Relaxed structures from a DFT study of Al on Ti's site in a stack of amorphous HfO2 and amorphous SiO2 between TiN(001) electrodes with 1.7 more O per nm²

They can include metastable forms and reference structures, such as a clean host or a free molecule. Learned potentials proposed many of the starting structures, and made any amorphous part.

A periodic cell (AlHf35N65O122Si24Ti64), relaxed in r2SCAN:
311
Lattice="10.79 0 0 0 10.79 0 -0.2897 2.055 31.5144" pbc="T T T"
N 10.562 1.136 0
N 5.53 4.413 0.03
N 0.562 7.721 0.013
N 8.859 9.4 0.045
N 2.24 10.218 0.042
N 6.379 0.289 0.054
N 3.93 1.94 0.058
N 8.053 2.731 0.113
N 9.699 5.271 0.081
Ti 0.998 5.69 0.145
Ti 5.111 6.487 0.149
N 7.182 6.881 0.074
Ti 2.646 8.138 0.148
N 4.683 8.545 0.065
Ti 4.31 10.628 0.086
Ti 5.958 2.326 0.17
Ti 3.487 4.01 0.151
N 8.471 0.679 2.105
Ti 10.547 1.092 2.078
N 1.809 1.511 2.089
Ti 3.856 1.898 2.139
N 5.973 2.334 2.135
Ti 8.11 2.75 2.14
N 10.125 3.17 2.096
Ti 1.364 3.537 2.134
N 3.471 3.998 2.127
N 7.627 4.821 2.1
Ti 9.667 5.246 2.126
N 0.974 5.66 2.115
Ti 3.05 6.077 2.13
N 5.139 6.493 2.127
Ti 7.246 6.912 2.141
N 9.281 7.328 2.101
Ti 0.515 7.763 2.143
N 2.63 8.159 2.123
N 6.805 8.983 2.1
Ti 8.872 9.408 2.113
N 0.148 9.823 2.08
Ti 2.204 10.266 2.121
N 4.308 10.641 2.128
Ti 6.407 0.259 2.15
Ti 5.588 4.417 2.171
Ti 4.737 8.585 2.159
N 10.535 1.101 4.24
Ti 5.966 2.332 4.24
N 1.392 3.583 4.236
Ti 3.464 4.003 4.231
N 5.558 4.415 4.25
Ti 7.637 4.824 4.236
N 9.692 5.246 4.238
Ti 0.986 5.671 4.21
Ti 5.126 6.489 4.235
N 0.568 7.748 4.233
Ti 2.643 8.15 4.239
N 4.73 8.568 4.25
Ti 6.815 8.986 4.241
N 8.875 9.397 4.222
N 6.391 11.051 4.249
Ti 8.46 0.689 4.296
Ti 1.813 1.513 4.299
N 3.88 1.926 4.262
N 8.045 2.758 4.258
Ti 10.111 3.169 4.297
N 3.056 6.08 4.255
N 7.217 6.901 4.254
Ti 9.286 7.317 4.285
Ti 0.15 9.819 4.259
N 2.226 10.235 4.265
Ti 4.31 10.648 4.251
N 5.96 2.335 6.348
Ti 1.364 3.594 6.346
N 3.462 4.008 6.335
Ti 5.563 4.422 6.332
Ti 9.678 5.251 6.337
N 5.143 6.492 6.329
Ti 0.578 7.752 6.326
N 2.654 8.158 6.349
Ti 4.739 8.565 6.338
Ti 8.892 9.395 6.333
Ti 6.386 11.039 6.349
N 8.457 0.684 6.384
Ti 10.539 1.086 6.382
N 1.804 1.518 6.387
Ti 3.875 1.935 6.42
Ti 8.033 2.764 6.366
N 10.102 3.17 6.394
N 7.625 4.826 6.441
N 0.976 5.67 6.358
Ti 3.079 6.085 6.403
Ti 7.203 6.896 6.367
N 9.293 7.322 6.379
N 6.815 8.978 6.4
N 0.158 9.817 6.382
Ti 2.225 10.228 6.407
N 4.309 10.64 6.376
Ti 8.434 0.616 8.438
Ti 1.76 1.573 8.446
Ti 5.928 2.343 8.417
Ti 10.122 3.229 8.437
Ti 3.424 4.032 8.381
N 5.558 4.423 8.356
N 9.67 5.231 8.406
Ti 0.936 5.691 8.448
Ti 5.16 6.505 8.393
N 0.579 7.745 8.439
Ti 2.659 8.146 8.425
N 4.775 8.575 8.414
N 8.895 9.385 8.423
Ti 4.38 10.568 8.391
N 3.861 1.927 8.542
N 1.349 3.629 8.464
Al 7.62 4.791 8.539
N 3.076 6.084 8.539
N 7.239 6.834 8.528
Ti 9.351 7.317 8.455
Ti 6.839 9.056 8.531
Ti 0.12 9.766 8.467
N 6.377 11.052 8.482
N 10.526 1.102 8.561
N 8.007 2.803 8.579
N 2.27 10.227 8.713
O 7.59 4.771 10.398
O 8.505 0.705 10.478
O 5.842 2.478 10.471
O 5.199 6.457 10.531
O 9.238 7.114 10.534
O 2.904 8.073 10.451
O 0.191 9.894 10.485
O 1.673 1.911 10.599
O 3.135 4.024 10.573
O 1.017 5.81 10.569
O 7.15 8.892 10.588
Hf 3.865 2.099 10.69
O 10.092 3.046 10.685
Hf 3.272 6.113 10.694
Hf 7.188 6.796 10.726
Hf 7.783 2.771 10.897
Hf 2.159 9.798 11.035
Hf 10.595 1.003 11.084
O 3.968 10.841 11.214
Hf 1.03 3.94 11.392
Hf 10.486 7.068 12.027
Hf 7.905 10.144 12.023
O 1.381 8.187 12.395
O 6.813 1.132 12.477
O 1.314 11.098 12.498
O 10.489 5.046 12.623
O 2.63 5.513 12.629
O 9.429 1.091 12.713
O 3.88 2.15 12.745
O 9.365 8.812 12.736
O 7.957 3.488 12.816
O 7.156 6.655 12.829
O 6.112 9.506 12.923
O 5.085 4.485 13.144
Hf 4.925 11.187 13.194
O 1.404 3.145 13.432
Hf 6.838 4.84 13.811
Hf 2.315 7.177 13.846
O 4.168 7.718 13.84
Hf 3.385 3.915 13.965
Hf 8.049 1.76 14.081
O 10.488 6.984 14.182
Hf 6.132 7.918 14.176
Hf 1.827 1.062 14.3
O 3.345 10.383 14.272
O 8.214 10.412 14.399
Hf 10.633 4.756 14.614
Hf 9.809 8.992 14.747
O 5.942 11.641 14.94
O 9.668 2.958 15.035
O 1.788 5.494 15.04
O 0.196 10.734 14.999
O 3.504 2.102 15.094
O 6.767 3.243 15.165
O 6.059 6.172 15.218
O 1.734 8.392 15.389
O 8.547 5.208 15.474
O 8.001 8.126 15.466
O 4.207 4.27 15.815
O 5.525 9.097 15.774
Hf 3.535 9.223 16.095
O 8.19 1.471 16.221
O 1.262 2.027 16.218
Hf 5.104 2.302 16.265
Hf 7.127 10.336 16.264
O 3.48 7.056 16.514
Hf 10.245 1.128 16.556
O -0.066 5.348 16.747
O 10.317 7.923 16.691
Hf 8.212 3.522 16.752
Hf 1.399 6.829 16.814
Hf 5.004 5.745 16.863
Hf 8.631 6.732 16.903
O 9.169 10.123 16.949
O 3.129 10.886 16.96
O 6.226 3.914 17.512
O 6.089 11.619 17.532
O 9.868 2.796 17.72
O 6.723 6.791 17.696
Hf 2.235 1.593 17.98
O 4.09 2.566 18.107
O 0.5 11.08 18.117
O 1.471 8.47 18.191
O 6.979 9.364 18.157
O 8.661 4.983 18.26
Hf 10.304 9.235 18.402
O 4.135 9.001 18.527
Hf 0.059 4.315 18.591
O 1.608 5.793 18.616
O 4.47 6.238 18.76
O 9.134 7.474 18.98
O 1.48 3.121 19.067
Hf 5.739 7.956 19.063
O 7.533 2.136 19.206
Hf 5.816 3.089 19.314
Hf 7.028 11.008 19.344
Hf 2.522 9.19 19.718
O 9 10.341 19.924
O 2.72 11.334 19.871
Hf 2.943 5.743 20.105
Hf 8.407 5.943 20.12
O 5.318 12.024 20.144
O 0.45 9.315 20.385
O 10.151 4.795 20.543
O 7.032 4.336 20.557
O 4.574 4.497 20.623
O 6.304 6.691 20.626
O 6.297 9.397 20.618
O 3.061 7.595 20.7
Si 3.911 11.716 20.897
Si 10.011 10.043 21.187
Si 5.876 5.249 21.28
O 1.72 5.132 21.563
O 4.128 10.267 21.636
O 3.728 2.152 21.933
O 10.565 11.339 21.94
Si 0.29 4.545 21.95
O 8.41 6.248 22.04
Si 5.676 9.829 22.044
O 0.378 2.977 22.297
O 9.294 9.079 22.277
O 6.52 11.14 22.515
O 5.744 5.205 22.872
Si 0.437 1.55 23.013
O 10.365 5.194 23.249
O 5.635 8.748 23.229
O 1.968 11.898 23.344
Si 3.358 1.9 23.521
O 6.561 2.804 23.505
Si 8.925 5.899 23.518
O 0.647 8.483 23.615
Si 9.819 8.66 23.768
Si 6.221 12.051 23.849
O 3.19 9.214 24.038
Si 6.405 4.322 24.08
O 4.618 11.864 24.131
O 7.871 4.962 24.335
O 9.128 7.303 24.287
O 10.487 12.216 24.441
O 3.185 3.2 24.458
Si 4.617 8.576 24.477
Si 1.759 8.899 24.723
O 4.335 7.016 24.795
O 9.54 9.82 24.849
O 7.088 11.49 25.048
O 5.405 4.274 25.356
O 1.24 10.225 25.467
Si -0.224 10.929 25.453
Si 3.856 3.928 25.766
O 1.963 7.672 25.765
O 5.143 9.204 25.873
Si 3.297 6.799 26.048
O 2.973 5.245 26.067
Si 7.16 11.585 26.674
O 10.249 11.366 26.94
O 7.871 2.212 26.969
O 7.868 10.209 27.149
O 3.767 3.134 27.156
O 5.626 11.732 27.19
O 4.008 7.379 27.393
Si 4.92 8.734 27.439
O 8.198 4.812 27.601
O 8.663 7.499 27.614
O 1.701 12.457 27.634
O 10.179 3.024 27.829
Si 8.578 3.27 27.985
Si 0.121 12.38 28.027
Si 7.906 8.886 28.113
O 6.317 8.478 28.163
O 4.163 9.901 28.293
Si 2.832 2.561 28.37
Si 8.523 6.127 28.535
Si 5 11.284 28.616
O 3.928 12.401 29.209
O 2.095 3.529 29.406
O 9.794 5.644 29.442
O 8.092 2.911 29.479
O 8.672 9.294 29.471
O -0.084 11.812 29.499
O 7.335 6.505 29.572
O 6.238 11.066 29.586
Ti 8.141 2.772 31.301
Ti 1.607 3.58 31.275
Ti 9.888 5.266 31.261
Ti 8.949 9.355 31.281
Ti -0.131 11.84 31.343
Ti 7.289 6.846 31.389
Ti 6.499 11.05 31.448
N 1.129 5.638 31.511
N 2.767 8.131 31.496
